Relaxed structures from a DFT study of an adatom of O on free-standing monolayer GaS

They can include metastable forms and reference structures, such as a clean host or a free molecule. Learned potentials proposed many of the starting structures, and made any amorphous part.

A slab (Ga72OS72, charge -2), relaxed in HSE06:
145
Lattice="21.5908 0 0 -10.7954 18.6982 0 0 0 21" pbc="T T F"
S 18.006 2.128 7.102
S 5.361 17.623 7.103
S 3.581 2.07 7.229
S 7.185 2.077 7.21
S 10.79 2.078 7.19
S 14.4 2.074 7.181
S -1.793 5.2 7.209
S 1.793 5.18 7.226
S 5.39 5.192 7.215
S 8.99 5.198 7.202
S 12.592 5.199 7.189
S 16.189 5.21 7.189
S -3.599 8.32 7.198
S 0.002 8.311 7.21
S 3.598 8.311 7.217
S 7.195 8.318 7.216
S 10.79 8.321 7.209
S 14.388 8.324 7.198
S -5.405 11.436 7.212
S -1.802 11.429 7.207
S 1.8 11.426 7.21
S 5.406 11.439 7.226
S 8.994 11.446 7.231
S 12.586 11.445 7.222
S -3.61 14.545 7.212
S -0.008 14.54 7.199
S 3.597 14.535 7.21
S -7.215 14.554 7.242
S -5.417 17.658 7.221
S -1.813 17.658 7.198
S 1.784 17.656 7.19
S -0.014 2.035 7.285
S 7.227 14.576 7.288
S 10.776 14.579 7.295
S -9.036 17.659 7.295
S 8.961 17.68 7.284
Ga 12.612 3.106 8.246
Ga 16.238 3.096 8.234
Ga 3.639 18.67 8.236
Ga 1.77 3.092 8.314
Ga 5.376 3.106 8.282
Ga 8.994 3.112 8.262
Ga 19.758 3.098 8.285
Ga -3.598 6.23 8.262
Ga -0.007 6.226 8.283
Ga 3.585 6.226 8.282
Ga 7.191 6.236 8.273
Ga 10.798 6.236 8.262
Ga 14.399 6.236 8.257
Ga -1.801 9.348 8.27
Ga -5.4 9.354 8.267
Ga 1.796 9.351 8.278
Ga 5.396 9.363 8.282
Ga 8.994 9.372 8.283
Ga 12.594 9.367 8.273
Ga -7.206 12.479 8.294
Ga -3.604 12.469 8.275
Ga 0 12.468 8.27
Ga 3.6 12.475 8.284
Ga 7.203 12.502 8.314
Ga 10.789 12.499 8.315
Ga -5.414 15.584 8.294
Ga -1.804 15.582 8.268
Ga 1.803 15.583 8.263
Ga 5.397 15.621 8.287
Ga -7.228 18.688 8.315
Ga -3.614 18.69 8.274
Ga 0 18.693 8.258
Ga 17.877 0.067 8.357
Ga 12.579 15.592 8.369
Ga 8.996 15.668 8.46
Ga 10.722 18.658 8.461
Ga 5.379 3.105 10.743
Ga 9.001 3.111 10.722
Ga 12.621 3.101 10.705
Ga 16.261 3.059 10.699
Ga -0.008 6.223 10.743
Ga 3.585 6.227 10.743
Ga 7.193 6.234 10.733
Ga 10.803 6.231 10.722
Ga 14.408 6.223 10.716
Ga 17.99 6.223 10.724
Ga -5.396 9.347 10.729
Ga -1.801 9.346 10.731
Ga 1.796 9.351 10.738
Ga 5.396 9.363 10.743
Ga 8.997 9.37 10.743
Ga 12.601 9.357 10.733
Ga -3.598 12.466 10.736
Ga 0.002 12.469 10.732
Ga 3.603 12.478 10.744
Ga -1.796 15.582 10.729
Ga 1.807 15.589 10.725
Ga -3.602 18.688 10.734
Ga 0.016 18.691 10.717
Ga 3.684 18.668 10.7
Ga 1.764 3.082 10.771
Ga 19.764 3.084 10.757
Ga -7.199 12.472 10.756
Ga 7.208 12.512 10.771
Ga 10.795 12.507 10.769
Ga -5.403 15.581 10.757
Ga 5.412 15.623 10.758
Ga 12.577 15.593 10.836
Ga 7.521 18.512 10.832
Ga -7.233 18.677 10.77
Ga 8.984 15.858 10.967
Ga 10.543 18.569 10.968
S 14.413 2.067 11.748
S -0.023 2.098 11.84
S 3.601 2.078 11.823
S 7.203 2.077 11.791
S 10.806 2.078 11.776
S 17.994 2.059 11.807
S -1.809 5.207 11.795
S 1.796 5.198 11.811
S 5.398 5.194 11.799
S 9 5.192 11.787
S 12.6 5.185 11.775
S 16.191 5.183 11.767
S -3.6 8.31 11.791
S -0.003 8.315 11.8
S 3.596 8.312 11.802
S 7.196 8.309 11.799
S 10.799 8.305 11.791
S 14.398 8.302 11.788
S -5.387 11.417 11.801
S -1.796 11.425 11.795
S 1.794 11.427 11.801
S 5.392 11.427 11.811
S 8.997 11.425 11.823
S 12.604 11.411 11.811
S -7.164 14.524 11.839
S -3.584 14.539 11.802
S 0 14.544 11.792
S 3.584 14.545 11.797
S 7.168 14.552 11.84
S -5.378 17.659 11.813
S -1.789 17.661 11.789
S 1.809 17.667 11.768
S 5.418 17.668 11.81
S 10.818 14.505 11.87
S -8.954 17.658 11.87
S 9.339 17.457 12.681
O 10.09 17.019 13.898

A slab (Ga72OS72), relaxed in r2SCAN+rVV10:
145
Lattice="21.4627 0 0 -10.7314 18.5873 0 0 0 21" pbc="T T F"
S 0.106 2.015 7.974
S 17.781 2.017 7.98
S -1.789 5.227 8.101
S 3.58 2.069 8.237
S 7.156 2.064 8.209
S 10.73 2.064 8.21
S 14.306 2.069 8.237
S 1.79 5.156 8.232
S 5.369 5.165 8.204
S 8.943 5.164 8.214
S 12.516 5.166 8.205
S 16.095 5.157 8.231
S -3.58 8.256 8.221
S 0.003 8.256 8.22
S 3.58 8.26 8.208
S 7.156 8.264 8.213
S 10.73 8.264 8.213
S 14.306 8.261 8.209
S -5.366 11.357 8.21
S -1.789 11.357 8.207
S 1.789 11.357 8.21
S 5.367 11.363 8.214
S 8.943 11.363 8.214
S 12.518 11.363 8.215
S -7.154 14.457 8.213
S -3.577 14.454 8.213
S 0 14.454 8.213
S 3.577 14.457 8.212
S 7.158 14.464 8.207
S 10.728 14.464 8.207
S -8.943 17.553 8.226
S -5.36 17.552 8.205
S -1.788 17.553 8.213
S 1.783 17.552 8.205
S 5.365 17.553 8.225
S 8.944 17.585 8.26
Ga 19.676 3.041 8.765
Ga 7.153 -0.001 9.285
Ga 10.732 -0.001 9.286
Ga 0.012 0.073 9.278
Ga 17.874 0.071 9.277
Ga 1.74 3.068 9.271
Ga 5.375 3.104 9.288
Ga 8.943 3.096 9.286
Ga 12.511 3.104 9.288
Ga 16.143 3.072 9.272
Ga -3.568 6.181 9.28
Ga -0.01 6.181 9.279
Ga 3.588 6.197 9.285
Ga 7.154 6.198 9.286
Ga 10.731 6.198 9.286
Ga 14.297 6.198 9.287
Ga -1.789 9.295 9.284
Ga 1.794 9.294 9.285
Ga 5.367 9.296 9.285
Ga 8.943 9.298 9.288
Ga 12.518 9.296 9.286
Ga 16.091 9.294 9.285
Ga -7.153 12.394 9.287
Ga -3.577 12.389 9.285
Ga 0 12.389 9.285
Ga 3.576 12.393 9.286
Ga 7.156 12.401 9.286
Ga 10.73 12.401 9.287
Ga -5.365 15.49 9.286
Ga -1.789 15.488 9.286
Ga 1.788 15.49 9.285
Ga 5.368 15.488 9.287
Ga 8.943 15.494 9.289
Ga 12.518 15.488 9.288
Ga -7.146 18.577 9.287
Ga 3.569 18.578 9.287
O 19.691 2.684 10.498
Ga 7.153 -0.001 11.724
Ga 10.732 -0.001 11.724
Ga 0.013 0.072 11.727
Ga 17.874 0.069 11.725
Ga 1.74 3.069 11.73
Ga 5.375 3.104 11.72
Ga 8.943 3.096 11.724
Ga 12.511 3.104 11.72
Ga 16.143 3.071 11.73
Ga -3.568 6.181 11.721
Ga -0.01 6.181 11.72
Ga 3.588 6.197 11.719
Ga 7.154 6.198 11.724
Ga 10.731 6.198 11.725
Ga 14.297 6.198 11.721
Ga -1.788 9.295 11.719
Ga 1.794 9.294 11.72
Ga 5.367 9.296 11.724
Ga 8.943 9.298 11.724
Ga 12.518 9.296 11.724
Ga 16.091 9.294 11.721
Ga -7.153 12.393 11.724
Ga -3.577 12.389 11.723
Ga 0 12.389 11.723
Ga 3.576 12.393 11.723
Ga 7.156 12.401 11.725
Ga 10.73 12.401 11.726
Ga -5.365 15.49 11.724
Ga -1.789 15.488 11.723
Ga 1.788 15.49 11.724
Ga 5.368 15.488 11.722
Ga 8.943 15.494 11.72
Ga 12.518 15.488 11.722
Ga -7.146 18.578 11.72
Ga 3.569 18.578 11.72
Ga 19.676 3.041 12.23
S 8.943 17.586 12.746
S 3.579 2.07 12.768
S 7.155 2.065 12.799
S 10.731 2.065 12.799
S 14.307 2.07 12.768
S 1.788 5.156 12.769
S 5.368 5.165 12.803
S 8.943 5.164 12.796
S 12.517 5.165 12.803
S 16.096 5.156 12.772
S -3.58 8.255 12.782
S 0.002 8.254 12.782
S 3.578 8.259 12.798
S 7.155 8.264 12.798
S 10.73 8.264 12.798
S 14.307 8.26 12.799
S -5.365 11.356 12.798
S -1.788 11.355 12.799
S 1.788 11.356 12.797
S 5.367 11.362 12.795
S 8.943 11.363 12.798
S 12.519 11.362 12.796
S -7.154 14.457 12.798
S -3.577 14.453 12.796
S 0 14.453 12.796
S 3.577 14.457 12.797
S 7.157 14.465 12.803
S 10.728 14.465 12.804
S -8.943 17.554 12.781
S -5.36 17.552 12.804
S -1.788 17.553 12.796
S 1.784 17.552 12.804
S 5.366 17.554 12.781
S -1.789 5.226 12.898
S 0.105 2.017 13.026
S 17.782 2.017 13.02

A slab (Ga72OS72), relaxed in HSE06:
145
Lattice="21.5908 0 0 -10.7954 18.6982 0 0 0 21" pbc="T T F"
S 0.102 2.027 7.98
S 17.892 2.028 7.984
S -1.8 5.261 8.085
S 3.602 2.079 8.228
S 7.198 2.076 8.201
S 10.794 2.076 8.201
S 14.391 2.08 8.227
S 1.798 5.185 8.229
S 5.4 5.195 8.198
S 8.996 5.194 8.206
S 12.592 5.195 8.198
S 16.193 5.186 8.229
S -3.601 8.305 8.215
S 0.003 8.305 8.215
S 3.6 8.308 8.201
S 7.198 8.312 8.204
S 10.794 8.312 8.204
S 14.392 8.309 8.201
S -5.398 11.424 8.202
S -1.799 11.424 8.201
S 1.799 11.424 8.203
S 5.399 11.429 8.206
S 8.996 11.43 8.204
S 12.593 11.429 8.206
S -7.197 14.542 8.203
S -3.598 14.539 8.204
S 0 14.54 8.204
S 3.598 14.542 8.203
S 7.2 14.549 8.199
S 10.793 14.549 8.199
S -8.996 17.657 8.218
S -5.393 17.656 8.197
S -1.799 17.657 8.205
S 1.794 17.656 8.197
S 5.398 17.657 8.218
S 8.997 17.686 8.251
Ga 19.793 3.068 8.76
Ga 0.012 0.065 9.264
Ga 17.981 0.064 9.263
Ga 1.756 3.086 9.259
Ga 5.406 3.121 9.272
Ga 8.996 3.113 9.269
Ga 12.586 3.121 9.272
Ga 16.235 3.088 9.259
Ga -3.585 6.218 9.266
Ga -0.014 6.218 9.266
Ga 3.609 6.234 9.271
Ga 7.197 6.234 9.269
Ga 10.795 6.234 9.269
Ga 14.383 6.234 9.271
Ga 1.805 9.349 9.27
Ga 16.188 9.349 9.27
Ga -1.799 9.351 9.27
Ga 5.399 9.35 9.269
Ga 8.996 9.352 9.269
Ga 12.593 9.35 9.269
Ga -7.196 12.466 9.269
Ga -3.598 12.462 9.269
Ga 0 12.462 9.269
Ga 3.597 12.466 9.269
Ga 7.198 12.473 9.269
Ga 10.794 12.473 9.269
Ga -5.397 15.581 9.268
Ga -1.799 15.579 9.269
Ga 1.799 15.581 9.268
Ga 5.399 15.579 9.271
Ga 8.996 15.584 9.273
Ga 12.593 15.579 9.271
Ga -7.189 18.689 9.271
Ga -3.599 18.696 9.269
Ga 0.001 18.696 9.269
Ga 3.591 18.689 9.271
O 19.802 2.779 10.5
Ga 0.012 0.064 11.737
Ga 17.981 0.063 11.736
Ga 1.756 3.086 11.741
Ga 5.406 3.121 11.728
Ga 8.996 3.113 11.731
Ga 12.586 3.121 11.728
Ga 16.235 3.088 11.741
Ga -3.585 6.218 11.734
Ga -0.014 6.218 11.733
Ga 3.609 6.234 11.729
Ga 7.197 6.234 11.731
Ga 10.795 6.234 11.731
Ga 14.383 6.234 11.729
Ga 1.805 9.349 11.73
Ga 16.188 9.349 11.729
Ga -1.799 9.351 11.729
Ga 5.399 9.35 11.731
Ga 8.996 9.352 11.73
Ga 12.593 9.35 11.731
Ga -7.196 12.466 11.731
Ga -3.598 12.462 11.731
Ga 0 12.462 11.731
Ga 3.597 12.466 11.731
Ga 7.199 12.473 11.731
Ga 10.794 12.473 11.731
Ga -5.397 15.581 11.731
Ga -1.799 15.579 11.73
Ga 1.799 15.581 11.731
Ga 5.399 15.579 11.729
Ga 8.996 15.584 11.728
Ga 12.593 15.579 11.729
Ga -7.189 18.689 11.729
Ga -3.599 18.696 11.731
Ga 0.001 18.696 11.731
Ga 3.591 18.689 11.729
Ga 19.793 3.068 12.24
S 8.996 17.686 12.75
S 3.602 2.079 12.772
S 7.198 2.076 12.798
S 10.794 2.076 12.798
S 14.391 2.08 12.773
S 1.798 5.185 12.77
S 5.4 5.195 12.802
S 8.996 5.194 12.794
S 12.592 5.195 12.802
S 16.194 5.186 12.772
S -3.601 8.305 12.785
S 0.003 8.305 12.785
S 3.6 8.308 12.799
S 7.198 8.312 12.796
S 10.794 8.312 12.796
S 14.392 8.309 12.799
S -5.398 11.424 12.797
S -1.799 11.424 12.799
S 1.799 11.424 12.797
S 5.399 11.429 12.794
S 8.996 11.429 12.795
S 12.593 11.429 12.794
S -7.196 14.542 12.796
S -3.598 14.539 12.795
S 0 14.539 12.795
S 3.598 14.542 12.796
S 7.199 14.549 12.801
S 10.793 14.549 12.801
S -8.996 17.657 12.782
S -5.393 17.656 12.802
S -1.799 17.657 12.795
S 1.794 17.656 12.802
S 5.398 17.657 12.782
S -1.799 5.262 12.915
S 0.102 2.027 13.02
S 17.892 2.028 13.016

A slab (Ga72OS72, charge +1, net moment 1 μB), relaxed in HSE06:
145
Lattice="21.5908 0 0 -10.7954 18.6982 0 0 0 21" pbc="T T F"
S -8.973 17.66 7.543
S 5.374 17.66 7.543
S 0.009 2.098 7.553
S 3.606 2.082 7.571
S 7.2 2.078 7.569
S 10.793 2.078 7.569
S 14.387 2.082 7.571
S 17.983 2.099 7.552
S -1.799 5.197 7.572
S 1.803 5.202 7.568
S 5.4 5.196 7.571
S 8.996 5.195 7.571
S 12.593 5.196 7.57
S 16.189 5.202 7.568
S -3.599 8.312 7.574
S 0 8.312 7.574
S 3.599 8.313 7.575
S 7.195 8.309 7.576
S 10.797 8.309 7.576
S 14.393 8.313 7.575
S -5.399 11.428 7.581
S -1.799 11.426 7.575
S 1.801 11.428 7.58
S 5.394 11.424 7.573
S 8.996 11.418 7.581
S 12.598 11.424 7.573
S -7.19 14.541 7.576
S -3.596 14.542 7.576
S -0.003 14.542 7.576
S 3.591 14.541 7.575
S 7.181 14.538 7.65
S 10.812 14.538 7.65
S -5.39 17.659 7.573
S -1.799 17.658 7.571
S 1.791 17.659 7.573
S 8.996 17.702 7.575
Ga 8.996 15.62 8.527
Ga 0.05 0.031 8.585
Ga 3.62 0.01 8.634
Ga 7.206 0.005 8.639
Ga 10.787 0.005 8.639
Ga 14.372 0.01 8.633
Ga 17.941 0.032 8.585
Ga -1.8 3.125 8.627
Ga 1.816 3.134 8.633
Ga 5.409 3.122 8.638
Ga 8.996 3.118 8.638
Ga 12.583 3.122 8.637
Ga 16.177 3.134 8.632
Ga -3.602 6.238 8.638
Ga 0.004 6.238 8.638
Ga 3.604 6.235 8.639
Ga 7.199 6.227 8.641
Ga 10.794 6.227 8.64
Ga 14.388 6.235 8.639
Ga -5.397 9.347 8.643
Ga -1.799 9.35 8.642
Ga 1.798 9.347 8.644
Ga 5.395 9.34 8.644
Ga 8.996 9.326 8.646
Ga 12.597 9.34 8.644
Ga -7.192 12.461 8.648
Ga -3.595 12.465 8.644
Ga -0.004 12.464 8.644
Ga 3.593 12.461 8.648
Ga -8.944 15.609 8.649
Ga -5.384 15.583 8.643
Ga -1.799 15.584 8.642
Ga 1.785 15.583 8.642
Ga 5.345 15.609 8.648
Ga 7.19 12.41 8.658
Ga 10.802 12.41 8.658
Ga 0.165 0.075 11.041
Ga 17.827 0.075 11.041
Ga 3.632 0.009 11.101
Ga 7.208 0.005 11.101
Ga 10.785 0.005 11.101
Ga 14.36 0.009 11.1
Ga -1.799 3.117 11.088
Ga 1.821 3.139 11.098
Ga 5.41 3.122 11.1
Ga 8.996 3.118 11.101
Ga 12.582 3.122 11.1
Ga 16.171 3.139 11.097
Ga -3.601 6.234 11.1
Ga 0.002 6.234 11.1
Ga 3.604 6.234 11.102
Ga 7.198 6.226 11.103
Ga 10.794 6.225 11.103
Ga 14.388 6.234 11.102
Ga -5.395 9.345 11.105
Ga -1.799 9.348 11.104
Ga 1.797 9.345 11.105
Ga 5.393 9.335 11.108
Ga 8.996 9.322 11.109
Ga 12.599 9.335 11.108
Ga 7.184 12.398 11.117
Ga 10.809 12.398 11.117
Ga -7.191 12.459 11.111
Ga -3.594 12.464 11.106
Ga -0.004 12.464 11.106
Ga 3.592 12.46 11.11
Ga 8.996 15.457 11.076
Ga -8.955 15.599 11.104
Ga -5.385 15.582 11.106
Ga -1.799 15.584 11.105
Ga 1.787 15.582 11.106
Ga 5.356 15.599 11.104
S 8.996 17.721 11.969
S 7.188 14.53 12.121
S 10.805 14.53 12.122
S 0.011 2.085 12.165
S 3.605 2.081 12.164
S 7.2 2.079 12.17
S 10.793 2.079 12.17
S 14.387 2.081 12.163
S 17.981 2.085 12.165
S -1.799 5.182 12.16
S 1.802 5.199 12.171
S 5.398 5.193 12.17
S 8.996 5.192 12.171
S 12.594 5.193 12.17
S 16.19 5.199 12.171
S -3.597 8.306 12.171
S -0.002 8.306 12.171
S 3.596 8.306 12.173
S 7.194 8.302 12.174
S 10.798 8.302 12.174
S 14.396 8.306 12.173
S -5.395 11.425 12.172
S -1.799 11.424 12.173
S 1.797 11.425 12.172
S 5.386 11.413 12.19
S 8.996 11.407 12.185
S 12.607 11.413 12.19
S -7.192 14.543 12.178
S -3.596 14.542 12.173
S -0.002 14.542 12.173
S 3.594 14.543 12.178
S -8.971 17.666 12.191
S -5.387 17.66 12.17
S -1.799 17.66 12.172
S 1.788 17.66 12.17
S 5.373 17.667 12.191
O 8.993 17.573 13.457

A slab (Ga72OS72), relaxed in HSE06:
145
Lattice="21.5908 0 0 -10.7954 18.6982 0 0 0 21" pbc="T T F"
S 3.575 2.076 8.045
S 7.182 2.077 8.006
S 10.797 2.077 7.993
S 14.411 2.077 8.006
S 18.019 2.076 8.045
S -1.793 5.195 8.007
S 1.796 5.195 8.008
S 5.393 5.179 7.986
S 8.994 5.181 7.978
S 12.599 5.181 7.978
S 16.2 5.179 7.985
S -3.594 8.319 7.952
S 0.001 8.326 7.965
S 3.597 8.319 7.953
S 7.195 8.296 7.96
S 10.797 8.293 7.959
S 14.398 8.296 7.959
S -5.393 11.43 7.952
S -1.798 11.444 7.963
S 1.801 11.443 7.963
S 5.396 11.43 7.952
S 8.995 11.413 7.957
S 12.598 11.413 7.956
S -7.195 14.543 7.971
S 7.198 14.543 7.972
S 10.797 14.528 7.974
S -3.604 14.56 7.981
S 0.002 14.561 7.975
S 3.607 14.559 7.982
S -5.419 17.671 8.015
S -1.806 17.671 7.991
S 1.808 17.671 7.991
S 5.421 17.67 8.016
S 0.001 2.064 8.116
S -9.029 17.666 8.098
S 9.031 17.666 8.098
Ga 7.196 6.224 9.04
Ga 10.797 6.222 9.037
Ga 14.397 6.225 9.039
Ga -3.606 6.252 9.035
Ga 3.609 6.252 9.036
Ga 8.997 9.334 9.022
Ga 12.596 9.334 9.022
Ga -5.398 9.352 9.017
Ga -1.802 9.365 9.025
Ga 1.804 9.365 9.026
Ga 5.401 9.352 9.018
Ga 10.797 12.444 9.028
Ga -3.603 12.474 9.029
Ga 0.001 12.48 9.031
Ga 3.605 12.474 9.03
Ga 7.198 12.456 9.023
Ga 14.395 12.456 9.022
Ga -1.8 15.591 9.047
Ga 1.803 15.591 9.048
Ga 3.591 0 9.117
Ga 7.19 0.001 9.069
Ga 10.797 0.002 9.057
Ga 14.403 0.001 9.07
Ga 18.002 0 9.117
Ga -1.802 3.143 9.124
Ga 1.804 3.142 9.123
Ga 5.387 3.115 9.082
Ga 8.993 3.112 9.058
Ga 12.601 3.112 9.058
Ga 16.206 3.115 9.083
Ga 0.001 6.261 9.051
Ga 9 15.539 9.067
Ga 12.594 15.539 9.067
Ga -5.408 15.582 9.058
Ga 5.41 15.582 9.059
Ga 0.001 0.011 9.224
Ga 10.797 0.001 11.518
Ga 5.376 3.113 11.546
Ga 8.991 3.113 11.519
Ga 12.602 3.113 11.519
Ga 16.218 3.113 11.546
Ga 7.197 6.225 11.502
Ga 10.797 6.222 11.499
Ga 14.396 6.226 11.501
Ga -3.628 6.298 11.491
Ga 0.001 6.316 11.508
Ga 3.63 6.298 11.492
Ga 8.997 9.328 11.483
Ga 12.596 9.328 11.483
Ga -5.404 9.36 11.478
Ga -1.807 9.384 11.488
Ga 1.809 9.383 11.488
Ga 5.406 9.36 11.479
Ga 7.189 12.433 11.485
Ga 10.797 12.423 11.489
Ga 14.404 12.433 11.483
Ga -3.603 12.475 11.491
Ga 0.001 12.485 11.492
Ga 3.605 12.474 11.492
Ga 8.972 15.473 11.52
Ga 12.622 15.474 11.52
Ga -5.402 15.573 11.521
Ga -1.798 15.589 11.508
Ga 1.801 15.589 11.509
Ga 5.405 15.573 11.523
Ga -3.603 18.696 11.53
Ga 3.605 18.696 11.531
Ga -1.827 3.246 11.584
Ga 1.829 3.245 11.583
Ga -7.213 18.677 11.574
Ga 7.216 18.677 11.574
Ga 10.796 18.485 11.702
S 3.569 2.08 12.63
S 7.191 2.079 12.594
S 10.797 2.078 12.582
S 14.403 2.079 12.594
S 18.024 2.08 12.63
S 5.392 5.21 12.578
S 8.996 5.194 12.573
S 12.597 5.194 12.573
S 16.201 5.211 12.578
S -1.83 5.341 12.592
S 1.832 5.34 12.591
S 7.194 8.307 12.552
S 10.797 8.299 12.556
S 14.399 8.307 12.552
S -3.61 8.359 12.562
S 0.001 8.38 12.568
S 3.613 8.359 12.563
S -5.392 11.419 12.557
S 5.394 11.419 12.558
S 8.991 11.396 12.551
S 12.602 11.396 12.55
S -1.8 11.452 12.557
S 1.802 11.452 12.557
S -7.167 14.474 12.587
S -3.593 14.543 12.571
S 3.596 14.542 12.572
S 7.17 14.474 12.588
S 10.797 14.472 12.584
S 0.001 14.552 12.571
S -8.922 17.491 12.637
S 8.924 17.49 12.638
S -5.389 17.647 12.604
S 5.391 17.648 12.605
S -1.796 17.66 12.585
S 1.799 17.661 12.586
S 0.001 2.657 12.921
O -0.002 1.079 13.048

A slab (Ga72OS72, charge -1, net moment 1 μB), relaxed in HSE06:
145
Lattice="21.5908 0 0 -10.7954 18.6982 0 0 0 21" pbc="T T F"
S 7.177 2.077 7.927
S 10.791 2.074 7.913
S 14.405 2.073 7.933
S -1.779 5.206 7.878
S 5.396 5.18 7.907
S 8.995 5.182 7.899
S 12.6 5.18 7.897
S 16.205 5.169 7.907
S -3.591 8.308 7.873
S 0.007 8.32 7.886
S 3.599 8.317 7.877
S 7.197 8.3 7.883
S 10.798 8.296 7.881
S 14.401 8.294 7.88
S -5.392 11.421 7.875
S -1.798 11.437 7.882
S 1.801 11.438 7.889
S 5.396 11.433 7.878
S 8.995 11.42 7.881
S 12.597 11.418 7.878
S -7.192 14.539 7.886
S 10.788 14.542 7.895
S -3.603 14.553 7.899
S -0.001 14.555 7.899
S 3.601 14.555 7.907
S 7.196 14.55 7.906
S -5.412 17.672 7.932
S -1.807 17.667 7.913
S 1.8 17.666 7.915
S 0.002 2.047 8.038
S 3.56 2.086 7.998
S 18.014 2.063 7.962
S 1.798 5.177 7.954
S -8.997 17.664 7.957
S 5.41 17.669 7.95
S 9.008 17.678 8.008
Ga -5.387 9.34 8.94
Ga 8.999 9.342 8.944
Ga 12.602 9.338 8.942
Ga -1.799 9.352 8.944
Ga 5.399 9.353 8.94
Ga -7.192 12.46 8.943
Ga -3.602 12.468 8.949
Ga 10.797 12.462 8.948
Ga 7.186 -0.001 8.991
Ga 10.792 -0.002 8.98
Ga 5.38 3.116 9.011
Ga 8.987 3.109 8.977
Ga 12.599 3.108 8.978
Ga 16.22 3.104 9.011
Ga -3.575 6.222 8.951
Ga -0.011 6.244 8.975
Ga 3.605 6.244 8.962
Ga 7.194 6.225 8.961
Ga 10.8 6.222 8.956
Ga 14.409 6.217 8.958
Ga 1.801 9.356 8.951
Ga -0.002 12.472 8.954
Ga 3.602 12.472 8.956
Ga 7.198 12.467 8.95
Ga -5.41 15.584 8.973
Ga -1.805 15.586 8.968
Ga 1.799 15.588 8.973
Ga 5.403 15.587 8.989
Ga 9.001 15.575 8.998
Ga 12.594 15.572 8.971
Ga -7.216 18.689 9.035
Ga 3.602 18.695 8.999
Ga 18.007 0.011 9.062
Ga -1.803 3.141 9.069
Ga 1.762 3.122 9.097
Ga 10.8 18.68 9.164
Ga 8.985 3.108 11.438
Ga 12.593 3.106 11.438
Ga -3.573 6.219 11.408
Ga 7.198 6.226 11.422
Ga 10.802 6.222 11.417
Ga 14.409 6.218 11.418
Ga -0.022 6.265 11.437
Ga 3.636 6.3 11.414
Ga -5.386 9.335 11.4
Ga 9.001 9.338 11.404
Ga 12.603 9.334 11.402
Ga -1.805 9.36 11.407
Ga 1.801 9.364 11.413
Ga 5.408 9.368 11.401
Ga -7.184 12.441 11.403
Ga 10.798 12.446 11.408
Ga -3.603 12.465 11.41
Ga -0.005 12.472 11.415
Ga 3.599 12.47 11.417
Ga 7.192 12.451 11.41
Ga 12.609 15.529 11.422
Ga -5.409 15.576 11.437
Ga -1.806 15.583 11.429
Ga 1.793 15.583 11.434
Ga -0.008 18.694 11.441
Ga 19.869 2.972 11.521
Ga 5.373 3.111 11.471
Ga 16.218 3.101 11.473
Ga 8.982 15.529 11.452
Ga 5.395 15.576 11.451
Ga -7.243 18.672 11.495
Ga -3.613 18.695 11.451
Ga 3.593 18.692 11.459
Ga 7.211 18.695 11.518
Ga 1.794 3.243 11.571
Ga 10.716 18.653 11.638
S 7.193 2.077 12.517
S 10.786 2.075 12.503
S 14.377 2.075 12.515
S -1.803 5.227 12.492
S 5.401 5.214 12.502
S 9 5.195 12.49
S 12.598 5.193 12.488
S 16.204 5.204 12.492
S 1.85 5.367 12.522
S -3.596 8.314 12.468
S 7.2 8.312 12.47
S 10.801 8.303 12.472
S 14.401 8.303 12.469
S -0.004 8.356 12.483
S 3.621 8.366 12.486
S -5.39 11.406 12.471
S -1.804 11.436 12.476
S 1.796 11.44 12.479
S 5.397 11.426 12.481
S 8.995 11.406 12.47
S 12.602 11.403 12.467
S -7.177 14.486 12.493
S -3.6 14.535 12.488
S -0.008 14.541 12.491
S 3.584 14.533 12.498
S 7.171 14.49 12.509
S 10.801 14.493 12.495
S -8.955 17.52 12.539
S -5.395 17.646 12.518
S 5.364 17.637 12.534
S -1.805 17.654 12.505
S 1.782 17.652 12.511
S 3.586 2.078 12.551
S 17.964 2.067 12.591
S 8.914 17.528 12.59
S 0.079 2.667 13.031
O 0.214 1.086 13.127
